Relaxed structures: AlP

In AlP, one Al atom in 24 was replaced by Mo or Pd. All runs used one cell of 48 atoms, in which the atoms and the lattice relaxed.

AlP (P63/mmc), relaxed in r2SCAN+D3(BJ)-ATM:
{"group": "P6_3/mmc", "cell": {"a": 3.585, "c": 5.677}, "sites": [["Al", "2a", 0, 0, 0], ["P", "2c", "1/3", "2/3", 0.25]]}

Mo substituting for Al in AlP (P63/mmc), 1 in 24, spin-polarized, relaxed in r2SCAN:
{"group": "R-3", "cell": {"a": 12.491, "c": 17.079}, "sites": [["Al", "3b", 0, 0, 0.5], ["Al", "6c", 0, 0, 0.1659], ["Al", "6c", 0, 0, 0.3329], ["Al", "9d", 0, 0.5, 0.5], ["Al", "9e", 0, 0.5, 0], ["Al", "18f", 0.0009, 0.5016, 0.1671], ["Al", "18f", 0.0027, 0.5018, 0.3336], ["Mo", "3a", 0, 0, 0], ["P", "18f", 0.0001, 0.6679, 0.4162], ["P", "18f", 0.0004, 0.8301, 0.9181], ["P", "18f", 0.0008, 0.8349, 0.2478], ["P", "18f", 0.001, 0.1663, 0.4163]]}

Mo substituting for Al in AlP (P63/mmc), 1 in 24, spin-polarized, relaxed in PBEsol:
{"group": "R-3", "cell": {"a": 12.436, "c": 17.07}, "sites": [["Al", "3b", 0, 0, 0.5], ["Al", "6c", 0, 0, 0.1642], ["Al", "6c", 0, 0, 0.3324], ["Al", "9d", 0, 0.5, 0.5], ["Al", "9e", 0, 0.5, 0], ["Al", "18f", 0.0006, 0.5022, 0.1677], ["Al", "18f", 0.0044, 0.5029, 0.3339], ["Mo", "3a", 0, 0, 0], ["P", "18f", 0.0001, 0.6682, 0.4161], ["P", "18f", 0.0007, 0.8308, 0.9199], ["P", "18f", 0.0012, 0.8357, 0.2468], ["P", "18f", 0.0017, 0.1664, 0.4164]]}

Mo substituting for Al in AlP (P63/mmc), 1 in 24, spin-polarized, relaxed in r2SCAN+D3(BJ)-ATM:
{"group": "R-3", "cell": {"a": 12.438, "c": 17.012}, "sites": [["Al", "3b", 0, 0, 0.5], ["Al", "6c", 0, 0, 0.1658], ["Al", "6c", 0, 0, 0.3329], ["Al", "9d", 0, 0.5, 0.5], ["Al", "9e", 0, 0.5, 0], ["Al", "18f", 0.001, 0.5015, 0.1671], ["Al", "18f", 0.0027, 0.5018, 0.3336], ["Mo", "3a", 0, 0, 0], ["P", "18f", 0.0001, 0.6679, 0.4162], ["P", "18f", 0.0004, 0.8301, 0.918], ["P", "18f", 0.0008, 0.8349, 0.2479], ["P", "18f", 0.001, 0.1662, 0.4163]]}

Mo substituting for Al in AlP (P63/mmc), 1 in 24, spin-polarized, relaxed in HISS:
{"group": "R-3", "cell": {"a": 12.399, "c": 17.037}, "sites": [["Al", "3b", 0, 0, 0.5], ["Al", "6c", 0, 0, 0.1662], ["Al", "6c", 0, 0, 0.3329], ["Al", "9d", 0, 0.5, 0.5], ["Al", "9e", 0, 0.5, 0], ["Al", "18f", 0.0011, 0.5017, 0.1669], ["Al", "18f", 0.0024, 0.5015, 0.3336], ["Mo", "3a", 0, 0, 0], ["P", "18f", 0, 0.332, 0.5839], ["P", "18f", 0.0006, 0.8297, 0.9175], ["P", "18f", 0.0007, 0.1662, 0.4162], ["P", "18f", 0.0009, 0.8349, 0.248]]}

Mo substituting for Al in AlP (P63/mmc), 1 in 24, spin-polarized, relaxed in HSE06:
{"group": "R-3", "cell": {"a": 12.448, "c": 17.088}, "sites": [["Al", "3b", 0, 0, 0.5], ["Al", "6c", 0, 0, 0.1656], ["Al", "6c", 0, 0, 0.3328], ["Al", "9d", 0, 0.5, 0.5], ["Al", "9e", 0, 0.5, 0], ["Al", "18f", 0.0009, 0.5017, 0.1671], ["Al", "18f", 0.0029, 0.5018, 0.3337], ["Mo", "3a", 0, 0, 0], ["P", "18f", 0.0001, 0.668, 0.4162], ["P", "18f", 0.0005, 0.8299, 0.9183], ["P", "18f", 0.0009, 0.835, 0.2476], ["P", "18f", 0.001, 0.1662, 0.4162]]}

Pd substituting for Al in AlP (P63/mmc), 1 in 24, relaxed in r2SCAN:
{"group": "R-3", "cell": {"a": 12.444, "c": 17.165}, "sites": [["Al", "3b", 0, 0, 0.5], ["Al", "6c", 0, 0, 0.166], ["Al", "6c", 0, 0, 0.3331], ["Al", "9d", 0, 0.5, 0.5], ["Al", "9e", 0, 0.5, 0], ["Al", "18f", 0.0008, 0.4987, 0.167], ["Al", "18f", 0.0017, 0.5015, 0.3333], ["P", "18f", 0.0001, 0.8322, 0.9194], ["P", "18f", 0.0002, 0.1672, 0.7508], ["P", "18f", 0.0005, 0.1662, 0.4163], ["P", "18f", 0.0011, 0.3357, 0.9151], ["Pd", "3a", 0, 0, 0]]}

Pd substituting for Al in AlP (P63/mmc), 1 in 24, relaxed in PBEsol:
{"group": "R-3", "cell": {"a": 12.39, "c": 17.175}, "sites": [["Al", "3b", 0, 0, 0.5], ["Al", "6c", 0, 0, 0.1652], ["Al", "6c", 0, 0, 0.3329], ["Al", "9d", 0, 0.5, 0.5], ["Al", "9e", 0, 0.5, 0], ["Al", "18f", 0.0004, 0.499, 0.1672], ["Al", "18f", 0.0022, 0.5017, 0.3334], ["P", "18f", 0.0001, 0.1669, 0.751], ["P", "18f", 0.0002, 0.8326, 0.92], ["P", "18f", 0.0009, 0.1665, 0.4163], ["P", "18f", 0.0009, 0.3356, 0.9152], ["Pd", "3a", 0, 0, 0]]}

Pd substituting for Al in AlP (P63/mmc), 1 in 24, relaxed in r2SCAN+D3(BJ)-ATM:
{"group": "R-3", "cell": {"a": 12.39, "c": 17.1}, "sites": [["Al", "3b", 0, 0, 0.5], ["Al", "6c", 0, 0, 0.166], ["Al", "6c", 0, 0, 0.3331], ["Al", "9d", 0, 0.5, 0.5], ["Al", "9e", 0, 0.5, 0], ["Al", "18f", 0.0008, 0.4988, 0.167], ["Al", "18f", 0.0018, 0.5015, 0.3333], ["P", "18f", 0.0001, 0.8322, 0.9193], ["P", "18f", 0.0002, 0.1671, 0.7508], ["P", "18f", 0.0005, 0.1663, 0.4163], ["P", "18f", 0.0011, 0.3357, 0.9152], ["Pd", "3a", 0, 0, 0]]}

Pd substituting for Al in AlP (P63/mmc), 1 in 24, relaxed in HISS:
{"group": "R-3", "cell": {"a": 12.358, "c": 17.105}, "sites": [["Al", "3b", 0, 0, 0.5], ["Al", "6c", 0, 0, 0.1671], ["Al", "6c", 0, 0, 0.3335], ["Al", "9d", 0, 0.5, 0.5], ["Al", "9e", 0, 0.5, 0], ["Al", "18f", 0.0007, 0.4984, 0.167], ["Al", "18f", 0.0019, 0.5018, 0.3334], ["P", "18f", 0.0002, 0.8329, 0.9206], ["P", "18f", 0.0002, 0.1672, 0.751], ["P", "18f", 0.0003, 0.1663, 0.4161], ["P", "18f", 0.0012, 0.3362, 0.9146], ["Pd", "3a", 0, 0, 0]]}

Pd substituting for Al in AlP (P63/mmc), 1 in 24, relaxed in HSE06:
{"group": "R-3", "cell": {"a": 12.393, "c": 17.194}, "sites": [["Al", "3b", 0, 0, 0.5], ["Al", "6c", 0, 0, 0.1667], ["Al", "6c", 0, 0, 0.3333], ["Al", "9d", 0, 0.5, 0.5], ["Al", "9e", 0, 0.5, 0], ["Al", "18f", 0.0006, 0.4986, 0.1671], ["Al", "18f", 0.002, 0.5018, 0.3333], ["P", "18f", 0.0002, 0.8328, 0.9205], ["P", "18f", 0.0002, 0.1672, 0.7511], ["P", "18f", 0.0005, 0.1663, 0.4162], ["P", "18f", 0.0012, 0.3361, 0.9148], ["Pd", "3a", 0, 0, 0]]}
